Relaxed point defects in InAgSi2O6 (C2/c)

Each is one defect in a periodic cell, named by the atoms that it adds and removes. Nearby atoms may have rearranged, and its site needn't be the most stable one. Unless it was free, the lattice is the bulk crystal's, which may come from another functional.

Cd in place of one In atom (Ag8CdIn7O48Si16, charge -1), loosely relaxed in r2SCAN:
80
Lattice="-9.9887 0 -0.0113 -1.5735 9.2824 5.1519 1.5735 9.2824 -5.1519" pbc="T T T"
O -4.923 9.412 -5.076
O -7.439 9.959 -4.395
Ag -3.816 7.434 -3.87
In 1.181 8.281 -3.867
Si -5.884 10.06 -3.905
Si -1.744 10.059 -3.838
O -0.362 6.887 -3.568
O -5.375 11.534 -3.549
O -0.189 9.958 -3.349
O -2.704 9.41 -2.668
O -5.749 9.162 -2.52
O -0.763 13.752 -2.534
O -3.228 3.97 -1.823
O -8.225 8.609 -1.83
O -3.243 13.239 -1.811
O -3.075 7.042 -1.614
O -8.053 11.679 -1.621
Ag -9.551 15.807 -1.362
Si -7.514 3.836 -1.262
Si -1.674 3.863 -1.323
In -4.602 5.641 -1.295
Si -6.677 8.499 -1.326
Si -2.532 8.513 -1.275
In 0.381 10.27 -1.268
Ag -4.612 11.122 -1.293
Si -7.526 13.146 -1.27
Si -1.686 13.119 -1.329
In -4.598 14.926 -1.298
Ag 0.344 6.525 -1.23
O -1.148 2.395 -0.972
O -6.15 7.026 -0.995
O -1.191 11.641 -0.999
O -6.126 16.325 -0.975
O -0.973 8.613 -0.876
O -5.957 3.955 -0.78
O -5.972 13.253 -0.77
O -8.436 4.466 -0.056
O -3.443 9.182 -0.069
O -8.453 13.808 -0.075
O -1.554 4.763 0.059
O -6.532 9.397 0.056
O -1.538 14.023 0.053
O -4.055 5.268 0.745
O -8.991 10.074 0.737
O -4.014 14.6 0.756
O -8.694 6.872 0.925
O -3.826 2.252 0.959
O -3.871 11.544 0.95
O -8.838 16.169 0.976
Si -7.46 10.085 1.245
Si -2.456 14.698 1.246
Ag -0.392 2.789 1.285
In -5.387 3.61 1.281
Si -8.268 5.4 1.303
Si -2.506 5.4 1.256
Ag -5.38 7.427 1.277
Cd -10.381 8.245 1.276
Si -3.313 10.087 1.316
Ag -10.376 12.057 1.273
In -5.386 12.936 1.279
Si -8.319 14.698 1.314
O -2.084 6.874 1.63
O -6.899 11.541 1.609
O -6.719 5.27 1.815
O -1.782 10.073 1.823
O -6.761 14.597 1.804
O -9.219 4.766 2.502
O -4.242 9.4 2.504
O -9.236 14.021 2.508
O -7.331 9.18 2.63
O -2.322 13.809 2.635
O -9.802 8.611 3.438
O -4.625 7.028 3.552
O -9.582 11.639 3.559
Si -8.242 8.514 3.836
In -11.155 10.269 3.829
Si -4.097 8.5 3.886
Ag -6.16 11.121 3.853
O -2.549 8.608 4.39
O -5.025 9.163 5.08

Cd in place of one In atom (Ag8CdIn7O48Si16, charge +1, atomic moments summing to 1.9 μB), loosely relaxed in r2SCAN:
80
Lattice="-9.9887 0 -0.0113 -1.5735 9.2824 5.1519 1.5735 9.2824 -5.1519" pbc="T T T"
O -7.421 9.975 -4.401
Ag -3.808 7.408 -3.879
In -8.803 8.302 -3.883
Si -5.862 10.06 -3.899
Si -1.754 10.062 -3.856
O -5.344 11.524 -3.497
O -0.307 6.855 -3.445
O -0.195 9.977 -3.355
O -7.67 4.796 -2.653
O -2.702 9.459 -2.655
O -5.734 9.123 -2.544
O -0.742 13.703 -2.531
O -3.215 3.965 -1.82
O -8.208 8.59 -1.839
O -3.222 13.226 -1.808
O -3.09 7.061 -1.679
O -8.066 11.694 -1.71
Ag -9.551 15.87 -1.36
Si -7.52 3.853 -1.3
Si -1.662 3.868 -1.304
In -4.597 5.639 -1.298
Si -6.653 8.503 -1.325
Si -2.538 8.522 -1.293
In -9.593 10.262 -1.299
Ag -4.621 11.161 -1.292
Si -1.669 13.134 -1.302
Si -7.528 13.15 -1.298
In -4.592 14.918 -1.306
Ag 0.359 6.587 -1.242
O -1.122 2.413 -0.891
O -6.129 7.036 -0.948
O -0.968 8.591 -0.888
O -1.135 11.678 -0.885
O -6.102 16.341 -0.928
O -5.967 3.946 -0.793
O -5.975 13.247 -0.784
O -8.449 4.422 -0.071
O -3.428 9.145 -0.054
O -8.456 13.757 -0.079
O -3.455 18.407 -0.06
O -1.533 4.809 0.05
O -6.52 9.437 0.032
O -1.52 14.08 0.05
O -6.488 0.174 0.05
O -8.972 10.098 0.721
O -4.024 5.294 0.753
O -8.772 6.825 0.799
O -3.994 14.622 0.761
O -8.884 16.136 0.838
O -3.845 2.244 0.892
O -3.898 11.529 0.885
Si -7.438 10.087 1.244
Ag -10.374 2.744 1.269
In -5.381 3.631 1.276
Si -8.288 5.38 1.269
Si -2.476 5.379 1.28
Ag -5.385 7.412 1.275
Cd -10.378 8.293 1.268
Si -3.326 10.087 1.305
Ag -10.374 12.001 1.27
In -5.383 12.956 1.274
Si -8.325 14.691 1.277
Si -2.438 14.692 1.271
O -6.869 11.53 1.664
O -6.739 5.293 1.795
O -1.991 6.822 1.753
O -1.792 10.1 1.828
O -6.771 14.622 1.788
O -9.231 4.808 2.499
O -4.244 9.435 2.515
O -7.333 9.145 2.603
O -2.308 13.759 2.629
O -9.795 8.593 3.435
O -9.627 11.679 3.438
O -4.635 7.037 3.497
Si -8.226 8.521 3.84
In -11.16 10.263 3.836
Ag -6.147 11.16 3.844
Si -4.11 8.503 3.873
O -2.555 8.588 4.387

Cd in place of one In atom (Ag8CdIn7O48Si16, atomic moments summing to 1 μB), loosely relaxed in r2SCAN:
80
Lattice="-9.9887 0 -0.0113 -1.5735 9.2824 5.1519 1.5735 9.2824 -5.1519" pbc="T T T"
O -7.43 9.962 -4.395
Ag -3.812 7.425 -3.874
In 1.181 8.293 -3.865
Si -5.874 10.062 -3.899
Si -1.752 10.064 -3.844
O -0.329 6.865 -3.49
O -5.364 11.534 -3.527
O -0.196 9.963 -3.348
O -2.707 9.435 -2.658
O -5.742 9.146 -2.528
O -0.753 13.724 -2.521
O -3.228 3.969 -1.817
O -8.217 8.595 -1.835
O -3.235 13.232 -1.804
O -8.051 11.677 -1.663
O -3.08 7.049 -1.638
Ag -9.542 15.849 -1.363
Si -7.518 3.844 -1.286
Si -1.676 3.861 -1.307
In -4.602 5.64 -1.294
Si -6.665 8.499 -1.325
Si -2.539 8.519 -1.282
In 0.392 10.265 -1.283
Ag -4.62 11.137 -1.289
Si -7.524 13.141 -1.285
Si -1.682 13.125 -1.305
In -4.598 14.923 -1.299
Ag 0.338 6.565 -1.227
O -6.147 7.025 -0.981
O -6.12 16.331 -0.955
O -1.148 2.398 -0.93
O -0.973 8.602 -0.88
O -1.161 11.659 -0.923
O -5.965 3.95 -0.787
O -5.972 13.25 -0.776
O -8.446 4.442 -0.069
O -3.436 9.163 -0.057
O -8.456 13.778 -0.082
O -3.458 18.432 -0.064
O -6.528 9.409 0.048
O -6.493 0.152 0.066
O -1.547 4.785 0.059
O -1.531 14.043 0.065
O -8.983 10.086 0.726
O -4.039 5.288 0.757
O -8.749 6.839 0.849
O -4.005 14.61 0.765
O -3.832 2.255 0.94
O -3.885 11.538 0.926
O -8.876 16.142 0.889
Si -7.45 10.087 1.244
Ag -10.38 2.772 1.274
In -5.386 3.622 1.28
Si -8.282 5.385 1.284
Si -2.491 5.383 1.278
Ag -5.388 7.423 1.281
Cd -0.391 8.279 1.285
Si -3.324 10.086 1.315
Ag -0.394 12.012 1.287
In -5.387 12.946 1.281
Si -8.325 14.689 1.29
Si -2.45 14.691 1.268
O -6.889 11.539 1.63
O -2.02 6.835 1.717
O -6.733 5.286 1.804
O -1.792 10.084 1.833
O -6.771 14.611 1.794
O -9.225 4.784 2.502
O -4.246 9.409 2.511
O -9.244 14.045 2.497
O -7.339 9.164 2.616
O -2.318 13.783 2.643
O -9.802 8.601 3.44
O -4.626 7.026 3.541
O -9.614 11.661 3.485
Si -8.236 8.518 3.841
Ag -6.156 11.133 3.849
Si -4.109 8.5 3.885
In -1.177 10.266 3.855
O -2.557 8.597 4.394
